Relaxed structures from a DFT study of these cases:
- W in place of one Mo atom in the top plane of the stepped Mo(321) surface
- W in place of one Mo atom 0.7 Å below the stepped Mo(321) surface
- W in place of one Mo atom 2.3 Å below the stepped Mo(321) surface
- W in place of one Mo atom 4.0 Å below the stepped Mo(321) surface

They can include metastable forms, forms that only their symmetry keeps from distorting, and reference structures, such as a clean host or a free molecule. Many lattices were held, and may come from another functional. Learned potentials proposed many of the starting structures, and made any amorphous part.

A slab (38 Mo and 1 W atoms), relaxed in rev-vdW-DF2 with the first 12 atoms held:
39
Lattice="8.1806 0 0 -3.6358 6.802 0 0 0 23.6" pbc="T T F"
Mo 0.909 1.943 5.5
Mo 3.636 1.943 5.5
Mo 6.363 1.943 5.5
Mo 0 4.373 6.341
Mo 2.727 4.373 6.341
Mo 5.454 4.373 6.341
Mo 0 0 7.183
Mo 2.727 0 7.183
Mo 5.454 0 7.183
Mo -0.909 2.429 8.025
Mo 1.818 2.429 8.025
Mo 4.545 2.429 8.025
Mo -1.851 4.846 8.807
Mo 0.876 4.844 8.808
Mo 3.603 4.846 8.809
Mo 0.881 0.468 9.681
Mo 3.607 0.468 9.682
Mo 6.335 0.466 9.68
Mo -0.015 2.906 10.52
Mo 2.712 2.906 10.525
Mo 5.437 2.906 10.518
Mo -0.9 5.339 11.373
Mo 1.827 5.336 11.376
Mo 4.553 5.336 11.378
Mo 1.823 0.96 12.229
Mo 4.551 0.958 12.228
Mo 7.279 0.954 12.229
Mo 6.36 3.387 13.042
Mo 0.909 3.392 13.053
Mo 3.637 3.393 13.059
Mo -2.749 5.81 13.938
Mo -0.023 5.82 13.921
Mo 2.698 5.811 13.925
Mo -0.076 1.428 14.643
Mo 2.647 1.434 14.638
Mo 5.377 1.431 14.646
W -0.955 3.83 15.372
Mo 1.752 3.84 15.385
Mo 4.525 3.839 15.39

A slab (38 Mo and 1 W atoms), relaxed in rev-vdW-DF2 with the first 12 atoms held:
39
Lattice="8.1806 0 0 -3.6358 6.802 0 0 0 23.6" pbc="T T F"
Mo 0.909 1.943 5.5
Mo 3.636 1.943 5.5
Mo 6.363 1.943 5.5
Mo 0 4.373 6.341
Mo 2.727 4.373 6.341
Mo 5.454 4.373 6.341
Mo 0 0 7.183
Mo 2.727 0 7.183
Mo 5.454 0 7.183
Mo -0.909 2.429 8.025
Mo 1.818 2.429 8.025
Mo 4.545 2.429 8.025
Mo -1.852 4.845 8.808
Mo 0.875 4.845 8.808
Mo 3.602 4.845 8.808
Mo 0.881 0.467 9.679
Mo 3.607 0.466 9.681
Mo 6.333 0.466 9.679
Mo -0.015 2.91 10.519
Mo 2.711 2.907 10.522
Mo 5.437 2.907 10.523
Mo -0.901 5.337 11.377
Mo 1.827 5.336 11.379
Mo 4.553 5.335 11.378
Mo 1.825 0.956 12.227
Mo 4.55 0.958 12.228
Mo 7.274 0.96 12.22
Mo 0.908 3.392 13.051
Mo 3.633 3.388 13.057
Mo 6.359 3.394 13.056
Mo -2.754 5.814 13.925
Mo -0.024 5.81 13.926
Mo 2.706 5.818 13.933
W -0.078 1.434 14.625
Mo 2.646 1.421 14.642
Mo 5.381 1.432 14.642
Mo -0.959 3.836 15.392
Mo 1.767 3.827 15.383
Mo 4.496 3.835 15.384

A slab (38 Mo and 1 W atoms), relaxed in rev-vdW-DF2 with the first 12 atoms held:
39
Lattice="8.1806 0 0 -3.6358 6.802 0 0 0 23.6" pbc="T T F"
Mo 0.909 1.943 5.5
Mo 3.636 1.943 5.5
Mo 6.363 1.943 5.5
Mo 0 4.373 6.341
Mo 2.727 4.373 6.341
Mo 5.454 4.373 6.341
Mo 0 0 7.183
Mo 2.727 0 7.183
Mo 5.454 0 7.183
Mo -0.909 2.429 8.025
Mo 1.818 2.429 8.025
Mo 4.545 2.429 8.025
Mo -1.851 4.846 8.807
Mo 0.876 4.846 8.808
Mo 3.603 4.845 8.809
Mo 0.881 0.467 9.68
Mo 3.609 0.468 9.68
Mo 6.336 0.466 9.68
Mo -0.014 2.906 10.522
Mo 2.711 2.907 10.522
Mo 5.439 2.906 10.523
Mo -0.899 5.339 11.375
Mo 1.827 5.336 11.377
Mo 4.553 5.336 11.378
Mo 1.825 0.957 12.229
Mo 4.551 0.957 12.23
Mo 7.278 0.955 12.227
W 6.36 3.39 13.049
Mo 0.909 3.391 13.057
Mo 3.631 3.389 13.054
Mo -2.755 5.81 13.927
Mo -0.03 5.807 13.93
Mo 2.697 5.811 13.927
Mo -0.081 1.435 14.639
Mo 2.645 1.428 14.638
Mo 5.376 1.425 14.643
Mo -0.934 3.845 15.403
Mo 1.775 3.839 15.388
Mo 4.51 3.837 15.377

A slab (38 Mo and 1 W atoms), relaxed in rev-vdW-DF2 with the first 12 atoms held:
39
Lattice="8.1806 0 0 -3.6358 6.802 0 0 0 23.6" pbc="T T F"
Mo 0.909 1.943 5.5
Mo 3.636 1.943 5.5
Mo 6.363 1.943 5.5
Mo 0 4.373 6.341
Mo 2.727 4.373 6.341
Mo 5.454 4.373 6.341
Mo 0 0 7.183
Mo 2.727 0 7.183
Mo 5.454 0 7.183
Mo -0.909 2.429 8.025
Mo 1.818 2.429 8.025
Mo 4.545 2.429 8.025
Mo -1.852 4.845 8.808
Mo 0.874 4.845 8.807
Mo 3.602 4.845 8.809
Mo 0.883 0.469 9.68
Mo 3.608 0.468 9.68
Mo 6.335 0.466 9.68
Mo -0.016 2.907 10.523
Mo 2.711 2.908 10.523
Mo 5.439 2.904 10.523
Mo -0.903 5.336 11.379
Mo 1.822 5.335 11.377
W 4.551 5.336 11.378
Mo 1.822 0.958 12.229
Mo 4.548 0.957 12.229
Mo 7.275 0.959 12.228
Mo 0.906 3.389 13.057
Mo 3.633 3.386 13.058
Mo 6.36 3.39 13.059
Mo -2.763 5.81 13.928
Mo -0.032 5.812 13.928
Mo 2.694 5.811 13.925
Mo -0.082 1.428 14.64
Mo 2.646 1.426 14.64
Mo 5.373 1.425 14.64
Mo -0.954 3.837 15.382
Mo 1.771 3.841 15.382
Mo 4.496 3.835 15.386
